Relaxed structures from a DFT study of Mo(EtCp) adsorbed on Mo(110)

They can include metastable forms and reference structures, such as a clean host or a free molecule. Learned potentials proposed many of the starting structures, and made any amorphous part.

A slab (C7H9Mo65), relaxed in rev-vdW-DF2 with the first 32 atoms held:
81
Lattice="10.9074 0 0 -3.6358 10.2836 0 0 0 25" pbc="T T F"
Mo 0 0 6
Mo 2.727 0 6
Mo 5.454 0 6
Mo 8.181 0 6
Mo -0.909 2.571 6
Mo 1.818 2.571 6
Mo 4.545 2.571 6
Mo 7.272 2.571 6
Mo -1.818 5.142 6
Mo 0.909 5.142 6
Mo 3.636 5.142 6
Mo 6.363 5.142 6
Mo -2.727 7.713 6
Mo 0 7.713 6
Mo 2.727 7.713 6
Mo 5.454 7.713 6
Mo 0.909 1.285 8.226
Mo 3.636 1.285 8.226
Mo 6.363 1.285 8.226
Mo 9.089 1.285 8.226
Mo 0 3.856 8.226
Mo 2.727 3.856 8.226
Mo 5.454 3.856 8.226
Mo 8.181 3.856 8.226
Mo -0.909 6.427 8.226
Mo 1.818 6.427 8.226
Mo 4.545 6.427 8.226
Mo 7.272 6.427 8.226
Mo -1.818 8.998 8.226
Mo 0.909 8.998 8.226
Mo 3.636 8.998 8.226
Mo 6.363 8.998 8.226
Mo 7.288 2.596 10.439
Mo 3.65 5.149 10.445
Mo -0.009 7.685 10.431
Mo 7.252 10.273 10.443
Mo 5.44 0.01 10.454
Mo 8.187 0.011 10.463
Mo 1.82 2.549 10.46
Mo -0.896 2.568 10.465
Mo 4.548 2.583 10.479
Mo -1.81 5.139 10.471
Mo 0.921 5.123 10.472
Mo 6.365 5.145 10.477
Mo 2.718 7.709 10.462
Mo 5.448 7.718 10.467
Mo 8.174 7.707 10.478
Mo -0.924 10.264 10.459
Mo 0.939 1.33 12.642
Mo 6.387 1.271 12.644
Mo 9.123 1.275 12.615
Mo 8.21 3.836 12.582
Mo -0.01 3.861 12.643
Mo -0.876 6.426 12.591
Mo 7.272 6.426 12.598
Mo 1.842 6.456 12.619
Mo 4.543 6.479 12.597
Mo -1.84 8.964 12.579
Mo 6.356 9.017 12.618
Mo 2.748 3.926 12.669
Mo 5.461 3.866 12.652
Mo 0.919 8.996 12.662
Mo 3.663 9 12.668
Mo 3.59 1.264 12.78
Mo 5.354 0.087 14.458
C 1.421 2.888 14.569
C 2.068 1.518 14.654
H 5.891 3.861 14.68
C 3.524 1.735 14.921
C 3.753 3.198 14.899
C 2.481 3.871 14.858
H 0.443 3.055 15.053
H 1.579 0.706 15.204
H 2.282 4.828 15.341
C 5.023 3.801 15.427
H 4.432 5.903 15.369
H 3.966 1.189 15.803
H 5.473 3.083 16.14
C 4.879 5.176 16.07
H 5.862 5.568 16.365
H 4.236 5.125 16.962

A slab (C7H9Mo65), relaxed in rev-vdW-DF2 with the first 32 atoms held:
81
Lattice="10.9074 0 0 -3.6358 10.2836 0 0 0 25" pbc="T T F"
Mo 0 0 6
Mo 2.727 0 6
Mo 5.454 0 6
Mo 8.181 0 6
Mo -0.909 2.571 6
Mo 1.818 2.571 6
Mo 4.545 2.571 6
Mo 7.272 2.571 6
Mo -1.818 5.142 6
Mo 0.909 5.142 6
Mo 3.636 5.142 6
Mo 6.363 5.142 6
Mo -2.727 7.713 6
Mo 0 7.713 6
Mo 2.727 7.713 6
Mo 5.454 7.713 6
Mo 0.909 1.285 8.226
Mo 3.636 1.285 8.226
Mo 6.363 1.285 8.226
Mo 9.089 1.285 8.226
Mo 0 3.856 8.226
Mo 2.727 3.856 8.226
Mo 5.454 3.856 8.226
Mo 8.181 3.856 8.226
Mo -0.909 6.427 8.226
Mo 1.818 6.427 8.226
Mo 4.545 6.427 8.226
Mo 7.272 6.427 8.226
Mo -1.818 8.998 8.226
Mo 0.909 8.998 8.226
Mo 3.636 8.998 8.226
Mo 6.363 8.998 8.226
Mo 2.747 0.015 10.446
Mo 5.496 0.042 10.415
Mo 6.334 5.12 10.424
Mo 9.071 5.119 10.446
Mo 2.724 7.727 10.448
Mo 1.811 2.575 10.464
Mo 4.535 2.581 10.464
Mo 7.286 2.572 10.469
Mo 10 2.557 10.453
Mo 0.875 5.149 10.481
Mo 3.619 5.153 10.474
Mo -2.716 7.704 10.489
Mo -0.025 7.697 10.462
Mo 5.446 7.713 10.456
Mo -3.618 10.268 10.483
Mo 4.581 10.266 10.478
Mo 0.984 9.094 12.537
Mo 0.904 1.293 12.591
Mo 3.631 1.336 12.609
Mo 6.359 1.288 12.577
Mo 9.121 1.275 12.606
Mo 5.439 3.847 12.579
Mo 8.191 3.824 12.585
Mo -0.009 3.857 12.614
Mo 2.719 3.852 12.62
Mo 4.484 6.43 12.588
Mo 7.243 6.413 12.56
Mo 3.672 8.975 12.633
Mo 1.756 6.414 12.675
Mo -1.773 9.021 12.739
Mo -0.953 6.363 12.829
Mo 6.419 8.953 12.762
Mo 0.314 7.91 14.459
C 7.023 7.453 14.609
C 8.059 6.362 14.661
C 7.762 8.74 14.716
H 7.767 5.416 15.13
C -1.576 6.954 15.172
H 6.1 7.312 15.183
C -1.745 8.433 15.175
H 7.286 9.584 15.229
H 2.397 0.926 15.352
H -1.139 6.446 16.049
H 0.051 9.177 16.201
C 2.21 0.445 16.327
C -1.086 9.244 16.275
H 1.152 0.599 16.584
H 2.82 0.959 17.083
H -1.298 8.762 17.248

A slab (C7H9Mo65), relaxed in rev-vdW-DF2 with the first 32 atoms held:
81
Lattice="10.9074 0 0 -3.6358 10.2836 0 0 0 25" pbc="T T F"
Mo 0 0 6
Mo 2.727 0 6
Mo 5.454 0 6
Mo 8.181 0 6
Mo -0.909 2.571 6
Mo 1.818 2.571 6
Mo 4.545 2.571 6
Mo 7.272 2.571 6
Mo -1.818 5.142 6
Mo 0.909 5.142 6
Mo 3.636 5.142 6
Mo 6.363 5.142 6
Mo -2.727 7.713 6
Mo 0 7.713 6
Mo 2.727 7.713 6
Mo 5.454 7.713 6
Mo 0.909 1.285 8.226
Mo 3.636 1.285 8.226
Mo 6.363 1.285 8.226
Mo 9.089 1.285 8.226
Mo 0 3.856 8.226
Mo 2.727 3.856 8.226
Mo 5.454 3.856 8.226
Mo 8.181 3.856 8.226
Mo -0.909 6.427 8.226
Mo 1.818 6.427 8.226
Mo 4.545 6.427 8.226
Mo 7.272 6.427 8.226
Mo -1.818 8.998 8.226
Mo 0.909 8.998 8.226
Mo 3.636 8.998 8.226
Mo 6.363 8.998 8.226
Mo 8.201 0.01 10.441
Mo 4.554 2.599 10.431
Mo 0.895 5.136 10.444
Mo 8.164 7.687 10.44
Mo 5.469 0.018 10.46
Mo -0.903 2.565 10.466
Mo 1.827 2.575 10.462
Mo 7.278 2.576 10.478
Mo 6.354 5.145 10.471
Mo 9.086 5.138 10.477
Mo 3.625 5.16 10.472
Mo -0.005 7.7 10.48
Mo 2.725 7.734 10.46
Mo 5.441 7.715 10.465
Mo -0.895 10.273 10.454
Mo 7.266 10.272 10.464
Mo 6.385 1.319 12.579
Mo 9.095 1.266 12.617
Mo 0.002 3.801 12.594
Mo 2.7 3.829 12.62
Mo 5.421 3.859 12.589
Mo 8.184 3.856 12.598
Mo 4.558 6.425 12.646
Mo 7.24 6.449 12.582
Mo -1.84 9.013 12.648
Mo 3.607 8.95 12.643
Mo 6.331 9.009 12.615
Mo 0.881 1.283 12.67
Mo 3.629 1.29 12.658
Mo -0.917 6.413 12.652
Mo 1.796 6.361 12.666
Mo 0.955 9.017 12.784
Mo -0.808 10.211 14.455
C 3.148 7.422 14.578
H -1.331 6.501 14.68
C 2.494 8.787 14.661
C 2.084 6.436 14.851
C 0.811 7.111 14.889
C 1.038 8.573 14.93
H 4.119 7.259 15.075
H 2.984 9.604 15.204
H 2.268 5.483 15.35
C -0.436 6.448 15.393
H -0.241 5.374 15.536
H 0.606 9.133 15.804
H -1.392 8.088 16.478
C -1.014 7.07 16.67
H -1.86 6.471 17.033
H -0.249 7.122 17.459

A slab (C7H9Mo65), relaxed in rev-vdW-DF2 with the first 32 atoms held:
81
Lattice="10.9074 0 0 -3.6358 10.2836 0 0 0 25" pbc="T T F"
Mo 0 0 6
Mo 2.727 0 6
Mo 5.454 0 6
Mo 8.181 0 6
Mo -0.909 2.571 6
Mo 1.818 2.571 6
Mo 4.545 2.571 6
Mo 7.272 2.571 6
Mo -1.818 5.142 6
Mo 0.909 5.142 6
Mo 3.636 5.142 6
Mo 6.363 5.142 6
Mo -2.727 7.713 6
Mo 0 7.713 6
Mo 2.727 7.713 6
Mo 5.454 7.713 6
Mo 0.909 1.285 8.226
Mo 3.636 1.285 8.226
Mo 6.363 1.285 8.226
Mo 9.089 1.285 8.226
Mo 0 3.856 8.226
Mo 2.727 3.856 8.226
Mo 5.454 3.856 8.226
Mo 8.181 3.856 8.226
Mo -0.909 6.427 8.226
Mo 1.818 6.427 8.226
Mo 4.545 6.427 8.226
Mo 7.272 6.427 8.226
Mo -1.818 8.998 8.226
Mo 0.909 8.998 8.226
Mo 3.636 8.998 8.226
Mo 6.363 8.998 8.226
Mo -0.88 2.593 10.424
Mo 7.291 2.594 10.447
Mo -0.042 7.671 10.415
Mo 2.707 7.697 10.446
Mo -0.906 10.27 10.448
Mo 0.008 0 10.456
Mo 5.479 0.015 10.462
Mo 8.169 0.008 10.489
Mo 1.835 2.559 10.474
Mo 4.578 2.564 10.481
Mo 0.918 5.131 10.464
Mo 3.643 5.137 10.464
Mo 9.075 5.14 10.469
Mo 6.361 5.155 10.453
Mo 5.436 7.728 10.483
Mo 8.145 7.73 10.477
Mo 0.834 8.902 12.536
Mo 0.97 1.282 12.588
Mo 9.118 1.299 12.561
Mo 0.014 3.865 12.579
Mo 2.734 3.86 12.62
Mo 5.463 3.855 12.614
Mo 8.17 3.888 12.585
Mo -0.906 6.424 12.577
Mo 1.822 6.376 12.609
Mo 4.55 6.419 12.591
Mo 7.241 6.438 12.606
Mo -1.854 9.021 12.633
Mo 3.699 1.298 12.676
Mo 3.591 8.975 12.739
Mo 6.407 1.349 12.83
Mo 6.307 9.042 12.761
Mo 1.505 10.084 14.46
C 9.339 0.257 14.608
C 8.303 1.347 14.662
C 4.965 9.253 14.716
H 8.594 2.293 15.132
H 10.263 0.399 15.183
C 7.031 0.754 15.174
H 5.442 8.409 15.227
C 3.565 9.558 15.175
H 3.053 6.777 15.354
H 6.595 1.26 16.052
H 1.77 8.813 16.201
C 3.246 7.261 16.326
C 2.907 8.745 16.274
H 4.306 7.106 16.577
H 2.64 6.75 17.088
H 3.121 9.227 17.247

A slab (C7H9Mo65), relaxed in rev-vdW-DF2 with the first 32 atoms held:
81
Lattice="10.9074 0 0 -3.6358 10.2836 0 0 0 25" pbc="T T F"
Mo 0 0 6
Mo 2.727 0 6
Mo 5.454 0 6
Mo 8.181 0 6
Mo -0.909 2.571 6
Mo 1.818 2.571 6
Mo 4.545 2.571 6
Mo 7.272 2.571 6
Mo -1.818 5.142 6
Mo 0.909 5.142 6
Mo 3.636 5.142 6
Mo 6.363 5.142 6
Mo -2.727 7.713 6
Mo 0 7.713 6
Mo 2.727 7.713 6
Mo 5.454 7.713 6
Mo 0.909 1.285 8.226
Mo 3.636 1.285 8.226
Mo 6.363 1.285 8.226
Mo 9.089 1.285 8.226
Mo 0 3.856 8.226
Mo 2.727 3.856 8.226
Mo 5.454 3.856 8.226
Mo 8.181 3.856 8.226
Mo -0.909 6.427 8.226
Mo 1.818 6.427 8.226
Mo 4.545 6.427 8.226
Mo 7.272 6.427 8.226
Mo -1.818 8.998 8.226
Mo 0.909 8.998 8.226
Mo 3.636 8.998 8.226
Mo 6.363 8.998 8.226
Mo 5.436 0.007 10.448
Mo 7.282 2.607 10.438
Mo 2.726 7.702 10.449
Mo 0.002 0 10.459
Mo 8.185 0.01 10.46
Mo -0.899 2.569 10.459
Mo 1.83 2.56 10.47
Mo 4.549 2.572 10.486
Mo -1.814 5.144 10.467
Mo 0.911 5.138 10.452
Mo 3.649 5.13 10.47
Mo 6.37 5.152 10.451
Mo -0.008 7.694 10.45
Mo 5.451 7.714 10.455
Mo 8.173 7.718 10.474
Mo -0.911 10.271 10.463
Mo 0.909 1.28 12.604
Mo 6.401 1.273 12.629
Mo 9.126 1.27 12.616
Mo 8.175 3.844 12.578
Mo -0.008 3.854 12.607
Mo 2.663 3.88 12.62
Mo -0.895 6.43 12.583
Mo 1.846 6.407 12.621
Mo 7.271 6.431 12.591
Mo 4.535 6.462 12.589
Mo -1.844 9.01 12.617
Mo 0.888 8.975 12.613
Mo 3.665 8.96 12.646
Mo 6.348 9 12.621
Mo 5.483 3.853 12.718
Mo 3.627 1.3 12.79
Mo 5.41 0.082 14.429
C 3.754 3.084 14.538
H 2.798 3.668 14.721
C 5.003 3.741 14.984
H 5.087 4.827 15.09
C 3.761 1.72 15.157
H 2.826 1.27 15.498
H 7.389 5.152 15.708
C 5.723 2.855 15.822
H 7.831 2.695 15.884
C 4.978 1.653 15.976
C 7.026 3.15 16.495
C 7.324 4.638 16.681
H 5.094 0.997 16.85
H 8.289 4.777 17.187
H 6.546 5.134 17.28
H 7.057 2.62 17.463
